Relaxed surfaces of MgCu2In2S5 (C2)

Miller indices refer to the conventional cell with roughly a = 12.5 Å, b = 5.6 Å, c = 8.8 Å, beta = 135.0°. A slab's termination, or an adsorbate's site, needn't be the most stable one. Unless it was free, the lattice is the bulk crystal's, which may come from another functional.

A (20-1) slab (6 Cu, 6 In, 3 Mg and 15 S atoms), relaxed in r2SCAN with the first 16 atoms held:
30
Lattice="5.5547 0 0 -2.7774 6.252 0 0 0 32.3891" pbc="T T F"
S 4.125 1.823 11.565
In 0 3.81 12.159
S -1.405 5.693 12.82
Cu 2.76 1.191 13.37
S 1.57 3.096 13.948
Cu 2.76 5 14.527
S 4.15 0.499 15.077
In 0 2.382 15.737
S -1.43 4.368 16.331
Mg 0.079 6.192 17.048
S 1.348 1.763 17.765
In 2.778 3.749 18.359
S 1.372 5.632 19.019
Cu -0.018 1.131 19.569
S -1.208 3.035 20.148
Cu -0.018 4.94 20.727
S 4.127 3.189 7.444
Cu 0.014 1.742 8.032
Cu -0.323 4.626 8.708
S 1.498 0.467 8.907
In 2.905 2.454 9.426
S 1.393 4.403 10.142
Mg 0.089 0.022 10.853
S 1.348 0.427 21.281
In 2.787 2.269 21.935
S 1.46 4.365 22.474
Mg 0.091 0.014 23.349
S 4.107 1.807 23.993
In -0.337 3.975 24.1
S -1.35 5.718 25.242

A (30-1) slab (12 Cu, 12 In, 6 Mg and 30 S atoms), relaxed in r2SCAN:
60
Lattice="5.5547 0 0 0 19.6967 0 0 0 24.3925" pbc="T T F"
S 4.022 6.075 7.036
S 4.106 10.197 7.102
S 4.33 13.874 7.092
S 4.228 17.691 7.135
S 4.209 2.168 7.253
In 5.117 8.143 7.679
Cu 5.18 15.799 7.747
In 5.286 0.025 7.784
Cu 5.247 11.962 7.817
Mg 5.263 4.293 7.907
Cu 2.884 9.913 8.987
In 2.903 13.662 9.007
Cu 2.977 6.089 9.092
S 1.57 7.973 9.174
S 1.433 11.725 9.222
S 1.417 15.764 9.16
Mg 2.952 17.636 9.218
S 1.535 0.012 9.435
In 2.8 2.178 9.35
S 1.535 4.236 9.405
S 4.198 9.897 11.046
S 4.213 5.91 11.067
S 4.426 2.039 11.219
Cu 0.041 4.071 11.192
In 0.143 7.868 11.214
In 0.048 15.813 11.244
Cu 0.043 0.025 11.275
Mg 0.141 11.874 11.252
S 4.142 13.797 11.285
S 4.234 17.864 11.275
In 2.826 1.99 13.149
S 1.365 4.006 13.108
Mg 2.919 5.929 13.141
Cu 2.821 17.778 13.117
S 1.457 19.635 13.118
In 2.92 9.935 13.179
Cu 2.818 13.732 13.2
S 1.648 15.764 13.173
S 1.421 7.906 13.346
S 1.436 11.892 13.325
S 4.313 13.567 14.988
In 0.023 15.625 15.043
S 4.312 17.79 14.957
Mg 0.175 0.167 15.175
S 4.195 2.038 15.232
S 4.21 6.077 15.171
S 4.347 9.83 15.218
Cu 0.2 11.713 15.3
In 0.125 4.141 15.386
Cu 0.107 7.889 15.406
Mg 2.485 13.51 16.486
Cu 2.403 2.004 16.645
Cu 2.47 5.841 16.575
In 2.508 17.778 16.608
In 2.34 9.66 16.713
S 1.432 15.635 17.139
S 1.45 0.111 17.257
S 1.552 3.929 17.3
S 1.328 7.605 17.291
S 1.245 11.728 17.357

A (42-3) slab (12 Cu, 12 In, 6 Mg and 30 S atoms), relaxed in r2SCAN with the first 20 atoms held:
60
Lattice="6.8412 0 0 -2.4416 16.0568 0 0 0 24.3765" pbc="T T F"
In 3.482 0.03 11.132
S 1.118 8.879 11.09
S -1.356 15.31 11.123
Cu 5.69 3.153 11.202
S 5.667 5.502 11.217
Cu 3.281 9.658 11.171
S 3.466 2.507 11.326
Mg 1.104 6.462 11.254
S 3.213 11.962 11.284
In -1.337 12.802 11.266
S 0.046 2.463 13.05
Cu 2.209 3.242 13.131
S 4.413 8.894 13.083
In -0.032 9.671 13.092
Mg 0.032 0.046 13.214
S 2.141 5.546 13.244
In 4.432 6.387 13.226
Cu 2.176 12.794 13.162
S 2.153 15.143 13.177
S -0.047 12.148 13.286
S 0.878 8.792 7.118
S -1.223 15.52 7.087
S 3.363 2.383 7.155
S 5.726 5.627 7.153
S 3.147 12.092 7.229
Mg 5.491 3.299 7.674
In -1.595 13.29 7.717
Cu 3.148 0.246 7.814
Cu 0.739 6.702 7.809
In 2.904 9.719 7.916
Cu -2.358 15.976 9.018
In 4.569 6.394 9.134
Cu 0.062 9.458 9.125
S 2.241 15.308 9.135
In 2.241 3.095 9.196
S 2.176 5.655 9.191
S -0.165 11.903 9.228
Mg 2.091 12.919 9.313
S -0.053 2.246 9.368
S 4.624 8.887 9.413
S 3.358 2.567 15.049
S 3.487 12.003 14.963
In 5.8 3.238 15.131
S 1.048 8.672 15.119
In 3.364 0.111 15.171
S 5.762 5.743 15.218
Mg 3.332 9.564 15.225
S -1.301 15.134 15.166
Cu 1.267 6.246 15.27
Cu -1.163 12.809 15.259
In 1.946 13.073 16.448
Cu 6.639 0.278 16.483
Cu 4.122 6.55 16.527
In -0.433 9.821 16.728
Mg 1.97 3.669 16.766
S 2.249 15.38 17.123
S -0.021 2.384 17.18
S 4.377 8.708 17.229
S 2.166 5.921 17.294
S -0.169 12.187 17.266

A (31-2) slab (8 Cu, 8 In, 4 Mg and 20 S atoms), relaxed in r2SCAN with the first 16 atoms held:
40
Lattice="6.8412 0 0 3.3273 9.8383 0 0 0 26.7877" pbc="T T F"
Mg 2.287 3.998 11.087
S 6.85 3.05 11.242
Cu 6.873 0.745 11.695
S 4.649 0.136 11.946
In 7.992 7.509 12.249
S 5.596 6.746 12.394
In 5.615 4.317 13.035
S 3.324 3.497 13.22
S 1.229 0.437 13.644
Cu 3.392 1.217 13.568
Mg 4.542 7.939 14.286
S 9.105 6.992 14.441
Cu 2.287 4.687 14.894
S 6.904 4.078 15.145
In 6.92 1.612 15.448
S 4.524 0.849 15.593
S 6.846 2.351 7.144
S 7.877 8.965 7.906
Cu 1.875 2.677 8.07
Mg 6.632 0.205 8.22
S 5.651 6.121 8.53
In 5.886 3.787 8.925
Cu 7.62 7.002 9.009
S 3.544 2.772 9.378
In 3.431 0.248 9.73
S 4.444 9.362 10.094
Cu 4.544 7.046 10.258
S 2.357 6.336 10.481
In 7.887 8.294 16.2
S 5.608 7.391 16.439
S 3.598 4.249 16.796
Cu 5.779 5.099 16.927
Mg 3.438 1.923 17.564
Cu 4.171 8.646 17.564
S 1.131 1.062 17.704
In 2.064 5.517 18.096
S 9.075 7.924 18.374
In 6.392 2.493 19.002
S 6.755 4.888 19.041
S 4.389 1.557 19.715

A (221) slab (12 Cu, 12 In, 6 Mg and 30 S atoms), relaxed in r2SCAN with the first 20 atoms held:
60
Lattice="6.7936 0 0 -2.1404 16.0661 0 0 0 24.4203" pbc="T T F"
S 3.409 12.048 11.115
Cu 3.433 0.011 11.226
S 3.514 2.31 11.174
Cu 5.646 3.192 11.157
In 1.109 6.485 11.227
S 1.097 8.925 11.211
In -0.978 12.764 11.182
S -0.918 15.282 11.234
S 5.622 5.504 11.333
Mg 3.43 9.579 11.26
S -0.053 2.423 13.088
S 4.705 8.751 13.147
Cu 0.044 9.634 13.129
In 2.353 3.14 13.154
S 2.414 5.657 13.207
Cu 4.624 6.453 13.199
In 2.3 12.926 13.199
S 2.288 15.367 13.183
Mg 4.621 16.021 13.233
S 0.019 11.946 13.305
S 5.71 5.53 7.137
S 0.891 8.759 7.068
S 3.308 12.109 7.08
S 3.498 2.48 7.157
S -1.113 15.208 7.196
Mg -1.309 12.824 7.645
Cu 0.723 6.671 7.748
In 2.915 9.799 7.721
In 3.168 0.219 7.786
Cu 5.375 3.451 7.837
S 2.231 5.679 9.142
In 4.676 6.341 9.148
Cu 0.232 9.494 9.121
Cu 2.384 12.697 9.094
Mg 2.346 3.23 9.202
S 4.662 8.896 9.248
S 0.2 11.88 9.221
In 6.694 0.08 9.264
S 0.004 2.498 9.285
S 2.34 15.023 9.408
S 1.127 8.789 14.998
S 5.669 5.761 15.109
In 3.5 9.506 15.13
S -0.872 15.166 15.138
S 3.398 2.289 15.247
In 5.667 3.34 15.239
S 3.578 12.073 15.194
Cu -0.937 12.85 15.257
Cu 1.378 15.997 15.261
Mg 1.243 6.271 15.363
Cu 2.085 3.558 16.602
Cu 4.173 6.55 16.588
In 6.526 0.197 16.687
In -0.231 9.873 16.736
Mg 2.017 13.145 16.721
S 0.156 2.528 17.21
S 4.494 8.692 17.241
S 2.338 5.612 17.329
S -0.077 12.191 17.301
S 2.237 15.405 17.335
